Relaxed surfaces of MgMn4N5 (R-3m)

Miller indices refer to the conventional cell with roughly a = 3.0 Å, c = 36.2 Å. A slab's termination, or an adsorbate's site, needn't be the most stable one. Unless it was free, the lattice is the bulk crystal's, which may come from another functional.

A (1 0 -1 10) slab with H added as an adsorbate (1 H, 8 Mg, 32 Mn and 40 N atoms, net moment 0.1 μB), relaxed in RPBE with the first 40 atoms held:
81
Lattice="5.91 0 0 -0.1805 14.9382 0 0 0 20.8298" pbc="T T F"
Mg -0.022 6.124 5.874
Mg 2.933 6.124 5.874
N 1.446 7.767 5.861
N 4.401 7.767 5.861
Mn 0.056 0.096 6.029
Mn 3.011 0.096 6.029
N 1.511 1.564 6.049
N 4.466 1.564 6.049
Mn 0.017 3.067 6.022
Mn 2.972 3.067 6.022
N 1.482 4.447 5.999
N 4.437 4.447 5.999
Mn -0.042 9.099 5.989
Mn 2.913 9.099 5.989
Mn -0.073 12.08 6.04
Mn 2.882 12.08 6.04
N 1.407 10.656 6.085
N 4.362 10.656 6.085
N 1.383 13.563 6.052
N 4.338 13.563 6.052
Mg 1.434 7.588 8.047
Mg 4.389 7.588 8.047
Mn 1.514 1.585 8.108
Mn 4.469 1.585 8.108
Mn 1.435 4.578 8.051
Mn 4.39 4.578 8.051
N -0.034 5.926 8.131
N 2.921 5.926 8.131
N -0.052 9.251 8.1
N 2.903 9.251 8.1
Mn 1.396 10.567 8.137
Mn 4.351 10.567 8.137
Mn 1.368 13.541 8.143
Mn 4.323 13.541 8.143
N 0.053 0.099 8.172
N 3.008 0.099 8.172
N -0.014 3.073 8.15
N 2.941 3.073 8.15
N -0.071 12.081 8.196
N 2.884 12.081 8.196
N 1.443 4.574 10.141
N 4.393 4.571 10.137
Mn 0.036 0.116 10.222
Mn 2.989 0.116 10.222
N 1.5 1.6 10.159
N 4.447 1.598 10.159
Mn 0.001 3.089 10.179
Mn 2.953 3.098 10.189
Mn -0.017 6.087 10.197
Mn 2.946 6.067 10.17
N 1.406 7.414 10.236
N 4.389 7.415 10.223
N 1.392 10.694 10.213
N 4.366 10.695 10.214
N 1.382 13.557 10.177
N 4.335 13.556 10.178
Mg -0.069 9.048 10.27
Mg 2.888 9.051 10.27
Mn -0.071 12.061 10.278
Mn 2.885 12.067 10.273
N 0.039 0.123 12.281
N 2.995 0.121 12.285
Mn 1.493 1.599 12.298
Mn 4.436 1.596 12.305
N -0.019 3.063 12.294
N 2.935 3.073 12.283
Mn 1.406 4.524 12.299
Mn 4.417 4.525 12.289
N -0.051 6.005 12.266
N 2.898 5.99 12.263
Mn 1.502 7.446 12.329
Mn 4.268 7.455 12.338
N -0.114 12.195 12.338
N 2.842 12.197 12.339
Mn 1.346 13.58 12.309
Mn 4.308 13.582 12.307
Mg 1.41 10.569 12.421
Mg 4.311 10.571 12.426
N 2.871 8.855 12.475
N -0.09 8.914 12.657
H -0.074 8.873 13.689

A (1 0 -1 10) slab (8 Mg, 32 Mn and 40 N atoms), relaxed in RPBE with the first 40 atoms held:
80
Lattice="5.91 0 0 -0.1805 14.9382 0 0 0 20.8298" pbc="T T F"
Mg -0.022 6.124 5.874
Mg 2.933 6.124 5.874
N 1.446 7.767 5.861
N 4.401 7.767 5.861
Mn 0.056 0.096 6.029
Mn 3.011 0.096 6.029
N 1.511 1.564 6.049
N 4.466 1.564 6.049
Mn 0.017 3.067 6.022
Mn 2.972 3.067 6.022
N 1.482 4.447 5.999
N 4.437 4.447 5.999
Mn -0.042 9.099 5.989
Mn 2.913 9.099 5.989
Mn -0.073 12.08 6.04
Mn 2.882 12.08 6.04
N 1.407 10.656 6.085
N 4.362 10.656 6.085
N 1.383 13.563 6.052
N 4.338 13.563 6.052
Mg 1.434 7.588 8.047
Mg 4.389 7.588 8.047
Mn 1.514 1.585 8.108
Mn 4.469 1.585 8.108
Mn 1.435 4.578 8.051
Mn 4.39 4.578 8.051
N -0.034 5.926 8.131
N 2.921 5.926 8.131
N -0.052 9.251 8.1
N 2.903 9.251 8.1
Mn 1.396 10.567 8.137
Mn 4.351 10.567 8.137
Mn 1.368 13.541 8.143
Mn 4.323 13.541 8.143
N 0.053 0.099 8.172
N 3.008 0.099 8.172
N -0.014 3.073 8.15
N 2.941 3.073 8.15
N -0.071 12.081 8.196
N 2.884 12.081 8.196
N 1.439 4.559 10.133
N 4.394 4.559 10.133
Mn 0.038 0.113 10.224
Mn 2.993 0.114 10.224
N 1.498 1.599 10.158
N 4.453 1.599 10.158
Mn -0.002 3.096 10.188
Mn 2.953 3.096 10.188
Mn -0.028 6.067 10.193
Mn 2.928 6.067 10.193
N 1.421 7.389 10.234
N 4.376 7.389 10.234
N 1.404 10.71 10.198
N 4.359 10.71 10.198
N 1.383 13.562 10.179
N 4.338 13.562 10.179
Mg -0.066 9.052 10.277
Mg 2.889 9.052 10.277
Mn -0.066 12.061 10.278
Mn 2.889 12.061 10.278
N -0.039 5.984 12.244
N 2.917 5.983 12.245
N 0.039 0.132 12.28
N 2.994 0.132 12.28
Mn 1.493 1.602 12.304
Mn 4.448 1.602 12.303
N -0.014 3.072 12.279
N 2.941 3.073 12.278
Mn 1.441 4.557 12.292
Mn 4.395 4.557 12.291
Mn 1.41 7.538 12.33
Mn 4.366 7.538 12.331
N -0.113 12.189 12.332
N 2.842 12.189 12.332
Mn 1.352 13.568 12.311
Mn 4.307 13.568 12.31
N -0.077 8.867 12.465
N 2.878 8.867 12.466
Mg 1.391 10.513 12.451
Mg 4.346 10.513 12.451
